Relaxed point defects in Sn2NaK3S6 (C2/m)

Each is one defect in a periodic cell, named by the atoms that it adds and removes. Nearby atoms may have rearranged, and its site needn't be the most stable one. Unless it was free, the lattice is the bulk crystal's, which may come from another functional.

K in place of one Sn atom (K13Na4S24Sn7, charge -3), relaxed in r2SCAN+rVV10:
48
Lattice="5.6543 -5.8503 -7.2403 5.6543 5.8503 -7.2403 7.8545 -5.8503 7.2815" pbc="T T T"
K 10.123 0.036 -10.957
K 13.668 -1.948 -10.804
S 8.145 -3.663 -8.878
S 11.301 -2.042 -8.676
S 8.113 0.034 -8.694
S 7.861 3.707 -8.699
S 14.577 -3.779 -8.598
Sn 9.012 -1.963 -7.271
Na 15.844 -5.833 -7.166
Sn 12.407 -3.852 -7.223
Sn 9.033 1.944 -7.246
S 10.085 0.054 -5.86
S 13.335 -5.859 -5.797
S 10.237 -3.778 -5.846
S 13.515 -2.04 -5.771
S 6.887 1.997 -5.847
S 6.71 -6.166 -5.681
S 16.671 -3.663 -5.568
S 7.127 -1.884 -5.626
K 11.122 -5.77 -3.652
K 7.821 -4.085 -3.673
K 4.602 -1.796 -3.705
K 4.695 1.867 -3.678
K 11.148 -1.947 -3.642
K 8.038 0.082 -3.554
K 14.558 -7.646 -3.5
K 14.464 -3.984 -3.529
S 12.032 -7.738 -1.581
S 5.55 -3.715 -1.463
S 12.449 -0.315 -1.526
S 12.273 -3.854 -1.36
S 8.896 -2.126 -1.414
S 5.823 -0.009 -1.41
S 9.074 -5.794 -1.347
K 13.507 -9.733 0.037
Na 13.505 -5.97 0.036
Na 6.753 -5.793 0.017
Sn 10.127 -3.906 0.039
Sn 6.753 -1.956 0.017
Sn 13.505 -1.946 0.038
Na 3.319 0.016 -0.037
Sn 10.148 -7.814 0.066
S 4.609 -2.127 1.448
S 11.049 -5.818 1.487
S 7.957 -3.715 1.497
S 11.296 -2.143 1.494
K 5.683 -4.086 3.705
K 9.038 -5.812 3.753

K in place of one Sn atom (K13Na4S24Sn7, charge -2, atomic moments summing to 0.6 μB), relaxed in r2SCAN+rVV10:
48
Lattice="5.6543 -5.8503 -7.2403 5.6543 5.8503 -7.2403 7.8545 -5.8503 7.2815" pbc="T T T"
K 10.119 0.026 -10.94
K 13.651 -1.941 -10.829
S 8.214 -3.632 -8.829
S 11.271 -2.098 -8.652
S 8.124 0.019 -8.664
S 7.859 3.713 -8.704
S 14.578 -3.769 -8.621
Na 15.833 -5.852 -7.195
Sn 12.408 -3.92 -7.223
Sn 9.008 -1.906 -7.157
Sn 9.035 1.958 -7.25
S 6.892 2.009 -5.854
S 13.349 -5.873 -5.798
S 10.237 -3.769 -5.825
S 13.546 -2.097 -5.793
S 10.099 0.059 -5.834
S 6.685 -6.137 -5.692
S 16.599 -3.632 -5.616
S 7.082 -1.869 -5.594
K 11.12 -5.765 -3.666
K 7.821 -4.076 -3.672
K 4.571 -1.806 -3.688
K 4.705 1.829 -3.724
K 11.163 -1.94 -3.617
K 14.588 -7.656 -3.516
K 14.453 -4.023 -3.482
K 8.041 0.084 -3.541
S 12.077 -7.719 -1.612
S 5.546 -3.728 -1.46
S 12.475 -0.286 -1.515
S 9.06 -5.791 -1.373
S 12.268 -3.842 -1.352
S 8.894 -2.135 -1.412
S 5.812 -0.022 -1.409
K 13.506 -9.697 0.037
Sn 10.152 -7.756 -0.049
Na 13.506 -5.953 0.038
Na 6.753 -5.793 0.018
Sn 10.125 -3.893 0.043
Sn 6.752 -1.973 0.018
Sn 13.506 -1.95 0.037
Na 3.327 0 -0.015
S 4.61 -2.134 1.446
S 11.036 -5.833 1.458
S 7.96 -3.728 1.495
S 11.299 -2.137 1.497
K 9.044 -5.822 3.737
K 5.683 -4.076 3.705

Na in place of one S atom (K12Na5S23Sn8, charge +1), loosely relaxed in r2SCAN+rVV10:
48
Lattice="5.6543 -5.8503 -7.2403 5.6543 5.8503 -7.2403 7.8545 -5.8503 7.2815" pbc="T T T"
K 13.718 -1.991 -10.896
K 10.085 -0.032 -10.891
S 11.526 -2.11 -8.802
S 8.047 -3.727 -8.711
S 14.669 -3.774 -8.567
S 8.016 -0.117 -8.648
S 7.745 3.678 -8.627
Sn 9.463 -2.09 -7.611
Sn 8.97 1.901 -7.269
Na 15.832 -5.886 -7.154
Sn 12.545 -3.978 -7.152
Sn 5.654 -3.827 -6.913
Na 6.959 -0.973 -6.216
S 9.761 -0.222 -5.866
S 13.363 -5.947 -5.777
S 10.285 -3.721 -5.833
S 13.599 -2.096 -5.753
S 6.82 1.857 -5.842
S 6.659 -6.101 -5.658
S 16.806 -3.741 -5.612
K 11.185 -5.849 -3.64
K 7.833 -4.096 -3.638
K 14.528 -4.064 -3.562
K 11.279 -1.682 -3.644
K 4.611 1.817 -3.647
K 14.593 -7.767 -3.547
K 4.328 -1.838 -3.469
K 8.036 0.141 -3.326
S 12.155 -3.509 -1.502
S 12.234 -7.924 -1.408
S 5.491 -3.83 -1.429
S 8.848 -2.151 -1.429
S 5.791 -0.03 -1.355
S 9.171 -5.847 -1.349
S 12.669 0.145 -1.209
Na 13.133 -5.584 -0.452
Na 6.773 -5.856 0.033
Sn 10.078 -3.895 0.034
Sn 6.722 -2.024 0.015
Sn 10.17 -7.805 0.09
Sn 13.458 -1.933 0.102
Na 3.342 -0.048 0.051
S 11.16 -5.848 1.451
S 7.935 -3.796 1.477
S 4.582 -2.245 1.451
S 11.292 -2.161 1.499
K 9.045 -5.835 3.711
K 5.685 -4.065 3.698

Na in place of one S atom (K12Na5S23Sn8, charge +3), relaxed in r2SCAN+rVV10:
48
Lattice="5.6543 -5.8503 -7.2403 5.6543 5.8503 -7.2403 7.8545 -5.8503 7.2815" pbc="T T T"
K 13.618 -1.887 -10.894
K 10.122 -0.037 -10.811
S 11.405 -2.123 -8.728
S 14.725 -3.735 -8.565
S 7.706 3.678 -8.613
S 8.027 -0.126 -8.508
S 7.722 -3.632 -8.347
Sn 9.431 -1.923 -7.361
Na 9.017 -5.882 -7.181
Sn 12.557 -3.962 -7.159
Sn 8.999 1.958 -7.207
Na 6.045 -1.492 -6.307
S 6.543 -5.936 -5.838
S 13.386 -5.909 -5.761
S 10.254 -3.729 -5.825
S 9.914 -0.037 -5.792
S 6.801 1.936 -5.785
S 13.696 -2.128 -5.735
K 11.237 -1.79 -3.743
K 14.675 -7.735 -3.555
K 11.234 -5.862 -3.625
K 7.848 -4.101 -3.586
K 14.692 -4.087 -3.601
K 4.476 1.826 -3.561
K 8.031 0.159 -3.388
K 4.291 -1.743 -3.291
S 12.124 -3.545 -1.542
S 12.455 -0.185 -1.474
S 9.198 -5.853 -1.362
S 5.493 -3.794 -1.397
S 8.838 -2.133 -1.431
S 12.38 -7.971 -1.345
S 5.819 0.028 -1.344
Na 13.323 -5.423 -0.457
Sn 13.293 -10.115 -0.148
Sn 10.071 -3.869 0.008
Sn 6.74 -1.994 0.029
Sn 10.171 -7.742 0.051
Na 6.813 -5.834 0.062
Sn 13.454 -2.082 0.107
Na 10.106 -0.08 0.068
S 11.254 -5.867 1.414
S 7.978 -3.764 1.493
S 11.319 -2.153 1.489
S 4.573 -2.149 1.458
S 11.636 -9.445 1.576
K 9.036 -5.846 3.629
K 5.673 -4.005 3.636

Na in place of one S atom (K12Na5S23Sn8, charge -1), loosely relaxed in r2SCAN+rVV10:
48
Lattice="5.6543 -5.8503 -7.2403 5.6543 5.8503 -7.2403 7.8545 -5.8503 7.2815" pbc="T T T"
K 10.207 0.074 -10.928
K 13.59 -2.007 -10.776
S 8.022 -4.067 -8.96
S 8.153 0.082 -8.8
S 14.635 -3.773 -8.571
S 11.179 -2.136 -8.573
S 7.713 3.645 -8.563
Sn 6.043 -4.159 -7.327
Sn 8.935 -2.064 -7.18
Na 12.37 0.019 -7.245
Sn 9.061 1.873 -7.224
Na 15.872 -5.781 -7.108
Sn 12.404 -3.901 -7.139
Sn 5.623 3.791 -7.144
Na 5.401 -1.668 -6.106
S 13.427 -5.909 -5.784
S 13.575 -2.061 -5.793
S 6.825 1.84 -5.8
S 6.75 -6.188 -5.705
S 10.357 -3.89 -5.655
S 10.082 0.143 -5.746
K 7.887 -4.032 -3.718
K 11.245 -1.729 -3.678
K 11.255 -5.914 -3.595
K 14.536 -4 -3.624
K 4.643 1.887 -3.636
K 14.697 -7.747 -3.5
K 8.045 0.06 -3.508
K 4.145 -1.629 -3.239
S 5.576 -3.685 -1.48
S 12.158 -3.599 -1.495
S 12.285 -7.805 -1.395
S 9.135 -5.833 -1.376
S 8.908 -2.102 -1.44
S 5.87 0.006 -1.39
S 12.587 -0.069 -1.305
Na 13.566 -5.498 -0.533
Sn 10.089 -3.874 0.006
Sn 6.769 -1.955 0.025
Sn 10.15 -7.804 0.057
Na 3.448 -0.05 0.051
S 11.143 -5.79 1.433
S 4.602 -2.138 1.444
S 7.979 -3.747 1.462
S 11.317 -2.122 1.499
S 11.251 -9.378 1.698
K 8.913 -5.936 3.578
K 5.728 -3.953 3.737

Na in place of one S atom (K12Na5S23Sn8, charge +2, atomic moments summing to 0.6 μB), relaxed in r2SCAN+rVV10:
48
Lattice="5.6543 -5.8503 -7.2403 5.6543 5.8503 -7.2403 7.8545 -5.8503 7.2815" pbc="T T T"
K 13.673 -1.932 -10.915
K 10.109 -0.037 -10.865
S 11.494 -2.126 -8.79
S 7.923 -3.696 -8.58
S 14.693 -3.735 -8.566
S 8.02 -0.113 -8.62
S 7.736 3.684 -8.616
Sn 9.463 -2.056 -7.547
Sn 8.989 1.917 -7.259
Sn 12.556 -3.98 -7.151
Na 6.935 -0.943 -6.194
S 13.372 -5.941 -5.776
S 10.292 -3.729 -5.83
S 9.759 -0.194 -5.836
S 6.813 1.895 -5.831
S 6.615 -6.004 -5.743
S 13.627 -2.108 -5.743
S 16.928 -3.73 -5.641
K 11.266 -1.718 -3.673
K 14.629 -7.752 -3.567
K 11.215 -5.861 -3.637
K 7.86 -4.102 -3.607
K 14.577 -4.071 -3.569
K 4.546 1.81 -3.606
K 4.325 -1.825 -3.426
K 8.057 0.175 -3.302
S 12.147 -3.531 -1.518
S 12.308 -7.963 -1.36
S 9.196 -5.86 -1.352
S 5.499 -3.829 -1.419
S 8.85 -2.149 -1.423
S 5.802 -0.018 -1.347
S 12.579 0.021 -1.319
Na 13.144 -5.569 -0.452
Na 6.785 -5.86 0.04
Sn 10.078 -3.892 0.031
Sn 6.731 -2.027 0.021
Sn 13.404 -9.846 0.15
Sn 10.163 -7.779 0.099
Sn 13.448 -1.994 0.089
Na 3.366 -0.048 0.061
Na 10.146 -0.048 0.086
S 11.182 -5.853 1.452
S 7.95 -3.796 1.482
S 4.576 -2.219 1.453
S 11.31 -2.16 1.495
K 9.043 -5.842 3.684
K 5.677 -4.045 3.668

Na in place of one Sn atom (K12Na5S24Sn7, charge -3), relaxed in r2SCAN+rVV10:
48
Lattice="5.6543 -5.8503 -7.2403 5.6543 5.8503 -7.2403 7.8545 -5.8503 7.2815" pbc="T T T"
K 10.127 0.044 -10.956
K 13.605 -1.898 -10.837
S 8.027 -3.691 -8.803
S 11.262 -2.06 -8.663
S 8.105 0.032 -8.686
S 7.863 3.711 -8.697
S 14.559 -3.772 -8.639
Sn 8.965 -1.991 -7.253
Na 15.854 -5.819 -7.184
Na 5.656 -3.895 -7.241
Sn 12.41 -3.856 -7.223
Sn 9.026 1.942 -7.238
S 10.054 0.03 -5.851
S 13.351 -5.863 -5.802
S 10.255 -3.769 -5.811
S 13.552 -2.055 -5.782
S 6.869 2.036 -5.839
S 6.669 -6.044 -5.739
S 7.022 -1.979 -5.692
S 16.789 -3.691 -5.641
K 7.844 -4.077 -3.675
K 4.591 -1.814 -3.707
K 11.183 -5.813 -3.606
K 14.538 -3.991 -3.569
K 11.21 -1.9 -3.607
K 7.976 0.037 -3.6
K 4.621 1.859 -3.64
K 14.567 -7.663 -3.496
S 12.135 -7.832 -1.513
S 5.553 -3.72 -1.456
S 12.492 -0.19 -1.468
S 9.107 -5.816 -1.353
S 12.292 -3.818 -1.37
S 8.902 -2.122 -1.42
S 5.809 -0.01 -1.404
Sn 10.191 -7.845 0.047
Na 13.505 -5.965 0.036
Na 6.752 -5.81 0.016
Sn 10.138 -3.906 0.032
Sn 6.751 -1.956 0.017
Sn 13.504 -1.89 0.036
Na 3.309 0.028 -0.024
S 11.055 -5.823 1.478
S 7.955 -3.719 1.488
S 4.6 -2.122 1.456
S 11.293 -2.135 1.493
K 5.661 -4.076 3.707
K 9.035 -5.803 3.754

Na in place of one Sn atom (K12Na5S24Sn7, charge -2, atomic moments summing to 0.6 μB), relaxed in r2SCAN+rVV10:
48
Lattice="5.6543 -5.8503 -7.2403 5.6543 5.8503 -7.2403 7.8545 -5.8503 7.2815" pbc="T T T"
K 10.123 0.036 -10.937
K 13.594 -1.897 -10.839
S 8.041 -3.67 -8.783
S 11.242 -2.074 -8.67
S 8.109 0.027 -8.669
S 7.86 3.717 -8.698
S 14.56 -3.766 -8.637
Na 15.846 -5.831 -7.19
Sn 12.405 -3.871 -7.223
Sn 9.002 -1.955 -7.222
Sn 9.033 1.955 -7.243
S 6.641 -6.041 -5.761
S 13.352 -5.859 -5.812
S 10.253 -3.765 -5.806
S 13.573 -2.074 -5.777
S 10.053 0.035 -5.84
S 6.876 2.036 -5.834
S 16.776 -3.679 -5.661
S 7.023 -1.981 -5.705
K 7.847 -4.07 -3.67
K 4.587 -1.807 -3.694
K 4.624 1.842 -3.66
K 11.19 -5.814 -3.62
K 11.222 -1.894 -3.605
K 7.972 0.032 -3.588
K 14.574 -7.656 -3.512
K 14.537 -4.008 -3.546
S 12.133 -7.833 -1.502
S 5.552 -3.725 -1.453
S 9.109 -5.821 -1.369
S 12.281 -3.817 -1.37
S 8.91 -2.122 -1.424
S 12.519 -0.187 -1.447
S 5.808 -0.009 -1.394
Na 13.51 -9.735 0.036
Sn 10.157 -7.811 0.025
Na 13.505 -5.955 0.038
Na 6.752 -5.816 0.015
Sn 10.123 -3.9 0.037
Sn 6.755 -1.964 0.017
Sn 13.507 -1.944 0.033
Na 3.314 0.024 -0.021
S 11.051 -5.824 1.467
S 7.952 -3.726 1.49
S 4.597 -2.118 1.456
S 11.302 -2.136 1.487
K 9.038 -5.809 3.735
K 5.655 -4.073 3.703

Sn in place of one S atom (K12Na4S23Sn9, charge -2), relaxed in r2SCAN+rVV10:
48
Lattice="5.6543 -5.8503 -7.2403 5.6543 5.8503 -7.2403 7.8545 -5.8503 7.2815" pbc="T T T"
K 13.526 -1.887 -10.899
K 10.186 0.073 -10.94
S 7.911 -3.892 -8.94
S 8.104 0.072 -8.796
S 11.205 -2.109 -8.678
S 7.841 3.699 -8.659
S 14.576 -3.731 -8.61
Sn 9.034 -2.02 -7.368
Na 9.019 -5.82 -7.251
Na 15.821 -5.843 -7.152
Sn 12.437 -3.925 -7.151
Na 12.383 -0.012 -7.205
Sn 9.017 1.898 -7.229
Sn 5.705 3.891 -7.12
S 13.407 -5.911 -5.771
S 6.673 -5.787 -5.799
S 10.342 -3.797 -5.769
S 13.594 -2.079 -5.758
S 10.031 0.07 -5.806
S 6.846 1.886 -5.793
Sn 6.841 -2.068 -5.643
K 4.609 1.783 -3.655
K 14.637 -7.696 -3.561
K 11.229 -5.823 -3.619
K 14.557 -3.999 -3.583
K 11.224 -1.768 -3.634
K 4.364 -1.79 -3.466
K 7.985 -4.173 -3.41
K 8.039 0.09 -3.442
S 12.181 -7.886 -1.565
S 5.561 -3.744 -1.412
S 12.22 -3.655 -1.427
S 8.921 -2.11 -1.366
S 5.826 -0.017 -1.37
S 12.532 0.049 -1.376
S 9.159 -5.895 -1.329
Na 13.438 -5.759 -0.206
Sn 13.563 -9.723 -0.142
Sn 6.736 -1.976 0.049
Sn 10.164 -7.807 0.063
Sn 10.129 -3.879 0.076
S 11.148 -5.822 1.429
S 11.236 -9.533 1.526
S 7.928 -3.77 1.49
S 4.548 -2.084 1.453
S 11.287 -2.121 1.548
K 8.975 -5.924 3.62
K 5.612 -4.006 3.616

Sn in place of one S atom (K12Na4S23Sn9, charge -1, atomic moments summing to 0.5 μB), relaxed in r2SCAN+rVV10:
48
Lattice="5.6543 -5.8503 -7.2403 5.6543 5.8503 -7.2403 7.8545 -5.8503 7.2815" pbc="T T T"
K 13.572 -1.891 -10.855
K 10.175 0.056 -10.911
S 7.909 -3.904 -8.907
S 8.094 0.078 -8.759
S 11.216 -2.118 -8.664
S 14.592 -3.726 -8.6
S 7.772 3.712 -8.634
Sn 9.056 -2.025 -7.358
Na 15.815 -5.838 -7.158
Na 12.389 0.008 -7.217
Sn 9.033 1.915 -7.227
Sn 5.664 3.855 -7.173
Sn 12.43 -3.922 -7.15
S 6.645 -5.974 -5.803
S 13.409 -5.9 -5.784
S 13.583 -2.077 -5.77
S 10.028 0.089 -5.804
S 6.844 1.999 -5.802
S 10.324 -3.819 -5.749
S 16.897 -3.695 -5.693
Sn 6.798 -1.984 -5.685
K 11.211 -1.766 -3.653
K 14.667 -7.689 -3.555
K 11.26 -5.86 -3.609
K 14.571 -4.002 -3.6
K 4.6 1.789 -3.648
K 7.936 -4.17 -3.494
K 4.303 -1.76 -3.443
K 8.035 0.133 -3.442
S 12.233 -7.919 -1.49
S 12.231 -3.647 -1.451
S 5.552 -3.722 -1.433
S 8.918 -2.118 -1.399
S 5.828 0.001 -1.37
S 9.177 -5.875 -1.346
S 12.542 -0.002 -1.35
Na 13.418 -5.697 -0.214
Sn 13.58 -9.801 -0.079
Sn 10.115 -3.885 0.045
Sn 6.746 -1.962 0.032
Na 3.372 0.004 0.003
Sn 10.169 -7.817 0.071
S 11.12 -5.819 1.425
S 4.573 -2.1 1.447
S 7.961 -3.746 1.475
S 11.339 -2.124 1.504
K 8.955 -5.905 3.612
K 5.652 -4.006 3.633

Sn in place of one K atom (K11Na4S24Sn9, charge +3), loosely relaxed in r2SCAN+rVV10:
48
Lattice="5.6543 -5.8503 -7.2403 5.6543 5.8503 -7.2403 7.8545 -5.8503 7.2815" pbc="T T T"
K 13.734 -1.682 -10.856
K 10.17 0.18 -10.857
S 8.194 -3.654 -9.22
S 11.235 -2.008 -8.984
S 14.526 -3.862 -8.823
S 8.034 0.062 -8.636
S 7.771 3.573 -8.455
Sn 12.316 -3.882 -7.477
Sn 9.056 -1.963 -7.472
Sn 9.297 1.888 -7.373
Na 5.639 0.032 -7.064
Sn 5.628 3.885 -6.998
S 13.174 -5.858 -6.029
S 10.247 -3.683 -6.016
S 6.911 -2.275 -6.017
S 13.558 -2.215 -5.909
S 10.031 -0.04 -5.941
S 6.65 -5.79 -5.836
S 16.816 -3.702 -5.701
S 6.492 2.196 -5.252
K 7.933 -0.173 -3.734
K 14.46 -7.53 -3.574
K 11.269 -5.793 -3.596
K 8.038 -4.028 -3.647
K 4.518 -1.871 -3.617
K 11.269 -1.863 -3.596
Sn 4.513 2.034 -3.62
K 14.502 -4.024 -3.547
S 5.601 0.38 -1.929
S 5.723 -3.703 -1.489
S 12.25 -7.981 -1.319
S 8.98 -2.219 -1.282
S 9.368 -5.856 -1.16
S 12.292 -3.681 -1.179
S 12.51 -0.04 -1.249
Na 3.389 0.027 -0.17
Sn 9.98 -8.057 -0.14
Na 6.844 -5.873 -0.014
Na 10.04 -0.023 0.06
Sn 13.243 -9.812 0.183
Sn 6.902 -2.204 0.189
Sn 10.227 -3.88 0.287
S 4.635 -2.132 1.369
S 8.014 -3.86 1.629
S 11.302 -2.004 1.794
S 11.279 -5.476 1.976
K 5.616 -4.082 3.645
K 8.952 -6.025 3.783

Sn in place of one K atom (K11Na4S24Sn9, charge +1), loosely relaxed in r2SCAN+rVV10:
48
Lattice="5.6543 -5.8503 -7.2403 5.6543 5.8503 -7.2403 7.8545 -5.8503 7.2815" pbc="T T T"
K 13.579 -1.819 -10.858
K 10.161 0.04 -10.865
S 8.011 -3.718 -8.789
S 11.192 -2.15 -8.791
S 7.809 3.747 -8.668
S 14.585 -3.749 -8.633
S 8.069 0.006 -8.641
Na 9.037 -5.861 -7.206
Na 15.782 -5.889 -7.154
Sn 12.468 -3.912 -7.169
Sn 9.005 -1.92 -7.219
Na 5.639 0.013 -7.211
Sn 9.014 1.976 -7.234
Sn 5.665 3.858 -7.194
S 6.85 -2.178 -5.853
S 10.002 -0.011 -5.853
S 13.343 -5.88 -5.801
S 6.62 -5.83 -5.837
S 10.258 -3.704 -5.828
S 13.575 -2.084 -5.793
S 6.89 2.104 -5.775
S 16.911 -3.727 -5.692
K 14.639 -7.66 -3.584
K 11.272 -5.846 -3.575
K 7.905 -4.016 -3.594
K 14.595 -4.014 -3.562
K 11.247 -1.807 -3.576
K 4.526 -1.736 -3.614
K 7.861 -0.001 -3.638
Sn 4.479 1.888 -3.078
S 12.316 -8.003 -1.384
S 9.17 -5.839 -1.386
S 5.536 -3.704 -1.433
S 12.281 -3.723 -1.378
S 8.911 -2.111 -1.364
S 5.796 0.089 -1.398
S 12.542 -0.016 -1.322
Sn 10.106 -7.782 0.029
Na 6.761 -5.814 -0.001
Sn 13.332 -9.789 0.148
Sn 10.145 -3.913 0.074
Sn 6.774 -2.043 0.085
S 11.065 -5.878 1.442
S 7.967 -3.781 1.507
S 4.602 -2.108 1.46
S 11.387 -2.19 1.59
K 9.006 -5.84 3.688
K 5.603 -4.057 3.657

Sn in place of one K atom (K11Na4S24Sn9, charge +4, atomic moments summing to 0.6 μB), loosely relaxed in r2SCAN+rVV10:
48
Lattice="5.6543 -5.8503 -7.2403 5.6543 5.8503 -7.2403 7.8545 -5.8503 7.2815" pbc="T T T"
K 13.737 -1.689 -10.866
K 10.167 0.214 -10.855
S 8.219 -3.68 -9.21
S 11.236 -1.987 -9.002
S 14.519 -3.867 -8.83
S 8.035 0.062 -8.643
S 7.758 3.547 -8.445
Sn 12.319 -3.849 -7.482
Sn 9.065 -1.951 -7.483
Sn 9.305 1.87 -7.373
Na 15.694 -5.869 -7.183
Na 5.65 0.02 -7.096
Sn 5.622 3.904 -6.987
S 13.143 -5.853 -6.045
S 10.24 -3.693 -6.024
S 6.925 -2.297 -6.028
S 13.556 -2.203 -5.919
S 10.028 -0.055 -5.943
S 6.647 -5.786 -5.823
S 16.81 -3.7 -5.705
S 6.48 2.181 -5.265
K 7.918 -0.177 -3.732
K 14.46 -7.539 -3.566
K 11.267 -5.803 -3.594
K 8.044 -4.034 -3.625
K 14.496 -4.032 -3.566
K 4.513 -1.87 -3.621
K 11.27 -1.871 -3.597
Sn 4.517 2.103 -3.627
S 5.554 0.419 -1.925
S 5.727 -3.697 -1.488
S 12.254 -7.998 -1.319
S 8.986 -2.208 -1.273
S 12.296 -3.68 -1.169
S 12.516 -0.053 -1.249
S 9.396 -5.853 -1.149
Sn 9.982 -8.068 -0.142
Na 3.372 0.002 -0.126
Na 6.846 -5.866 -0.015
Sn 13.236 -9.828 0.183
Sn 6.902 -2.219 0.193
Sn 10.221 -3.857 0.294
S 4.632 -2.153 1.371
S 8.021 -3.866 1.639
S 11.304 -1.987 1.805
S 11.315 -5.44 1.979
K 5.616 -4.102 3.645
K 8.964 -6.037 3.774

Sn in place of one K atom (K11Na4S24Sn9, charge +2, atomic moments summing to 0.7 μB), relaxed in r2SCAN+rVV10:
48
Lattice="5.6543 -5.8503 -7.2403 5.6543 5.8503 -7.2403 7.8545 -5.8503 7.2815" pbc="T T T"
K 13.626 -1.803 -10.878
K 10.178 0.117 -10.856
S 8.087 -3.683 -8.938
S 11.225 -2.032 -8.853
S 8.062 0.019 -8.651
S 7.816 3.71 -8.657
S 14.582 -3.741 -8.647
Sn 12.442 -3.858 -7.258
Sn 9.003 -1.902 -7.267
Na 5.644 -0.013 -7.187
Sn 9.022 1.956 -7.22
Sn 5.72 3.84 -7.158
Na 15.736 -5.868 -7.139
S 13.249 -5.889 -5.908
S 10.255 -3.681 -5.908
S 6.855 -2.232 -5.903
S 10.018 -0.021 -5.87
S 6.64 -5.826 -5.844
S 13.56 -2.1 -5.805
S 16.852 -3.74 -5.651
S 6.905 2.078 -5.739
K 14.573 -7.604 -3.586
K 11.265 -5.833 -3.579
K 7.938 -4.012 -3.593
K 14.533 -4.029 -3.555
K 4.53 -1.762 -3.607
K 11.245 -1.832 -3.577
K 7.911 -0.058 -3.641
Sn 4.498 2.072 -3.12
S 5.704 0.281 -1.616
S 12.29 -8.028 -1.35
S 9.189 -5.842 -1.362
S 5.571 -3.688 -1.422
S 12.275 -3.714 -1.309
S 8.944 -2.145 -1.291
S 12.503 -0.053 -1.255
Sn 10.085 -7.786 0.042
Na 6.782 -5.81 0.011
Na 3.385 0.014 -0.04
Sn 10.161 -3.973 0.118
Sn 13.236 -9.818 0.206
Sn 6.821 -2.171 0.156
S 4.613 -2.098 1.429
S 11.076 -5.894 1.499
S 7.999 -3.834 1.577
S 11.454 -2.279 1.762
K 8.983 -5.891 3.741
K 5.595 -4.071 3.668

Sn in place of one Na atom (K12Na3S24Sn9, charge +3), loosely relaxed in r2SCAN+rVV10:
48
Lattice="5.6543 -5.8503 -7.2403 5.6543 5.8503 -7.2403 7.8545 -5.8503 7.2815" pbc="T T T"
K 13.502 -1.856 -10.859
K 10.072 0 -10.829
S 14.595 -3.724 -8.684
S 11.189 -2.093 -8.668
S 7.795 -3.711 -8.604
S 7.882 -0.001 -8.593
S 7.794 3.71 -8.606
Na 9.037 -5.852 -7.2
Sn 5.655 -3.943 -7.24
Sn 12.41 -3.907 -7.22
Sn 9.098 -1.983 -7.216
Sn 5.663 0.002 -7.241
Sn 9.095 1.982 -7.216
Sn 5.655 3.94 -7.241
S 9.957 0 -5.855
S 6.581 -5.851 -5.78
S 13.364 -5.85 -5.817
S 10.217 -3.718 -5.764
S 13.624 -2.093 -5.769
S 6.744 -1.924 -5.831
S 6.745 1.925 -5.828
K 14.691 -7.683 -3.653
K 11.201 -5.852 -3.671
K 14.691 -4.019 -3.654
K 7.846 -3.994 -3.619
K 11.315 -1.857 -3.581
K 4.47 -1.831 -3.546
K 7.958 0.001 -3.535
K 4.469 1.832 -3.548
S 12.414 -7.767 -1.364
S 12.412 -3.932 -1.366
S 5.533 -3.758 -1.426
S 8.942 -2.126 -1.443
S 5.8 0.001 -1.383
S 12.583 -0.002 -1.421
S 9.213 -5.85 -1.347
Sn 10.054 -7.841 0.013
Na 6.756 -5.851 0.019
Sn 10.054 -3.86 0.013
Sn 6.755 -1.943 0.02
Na 10.126 0.003 -0.004
S 11.369 -9.557 1.404
S 11.286 -5.851 1.378
S 11.367 -2.141 1.401
S 7.97 -3.756 1.472
S 4.563 -2.133 1.476
K 9.093 -5.851 3.626
K 5.661 -3.993 3.66

Sn in place of one Na atom (K12Na3S24Sn9, charge +1), relaxed in r2SCAN+rVV10:
48
Lattice="5.6543 -5.8503 -7.2403 5.6543 5.8503 -7.2403 7.8545 -5.8503 7.2815" pbc="T T T"
K 10.165 0 -10.888
K 13.552 -1.793 -10.813
S 7.813 -3.724 -8.661
S 14.58 -3.743 -8.664
S 11.202 -2.1 -8.672
S 8.118 -0.002 -8.655
S 7.813 3.725 -8.663
Sn 5.654 -3.928 -7.241
Sn 12.407 -3.908 -7.221
Sn 9.087 -1.987 -7.23
Sn 9.083 1.987 -7.23
S 6.617 -5.851 -5.825
S 13.375 -5.85 -5.806
S 10.236 -3.743 -5.776
S 6.892 -2.133 -5.767
S 13.616 -2.1 -5.771
S 9.973 0 -5.839
S 6.89 2.134 -5.764
K 14.66 -7.672 -3.609
K 11.244 -5.852 -3.627
K 7.897 -4.057 -3.573
K 14.66 -4.028 -3.609
K 4.502 -1.824 -3.593
K 11.265 -1.793 -3.627
K 7.917 0 -3.575
K 4.502 1.822 -3.592
S 12.272 -7.982 -1.436
S 9.189 -5.85 -1.362
S 5.545 -3.75 -1.43
S 12.271 -3.72 -1.437
S 8.925 -2.109 -1.423
S 5.785 0 -1.397
S 12.544 0 -1.377
Sn 10.077 -7.837 0.029
Sn 13.505 -5.85 0.039
Na 6.753 -5.85 0.019
Sn 10.077 -3.864 0.028
Sn 6.752 -1.942 0.019
Sn 13.508 -1.923 0.039
Na 3.377 0 0.008
Na 10.129 0 0.029
S 11.348 -9.576 1.46
S 11.046 -5.85 1.455
S 7.961 -3.748 1.468
S 4.58 -2.107 1.462
S 11.349 -2.125 1.46
K 5.61 -4.056 3.613
K 8.997 -5.848 3.687
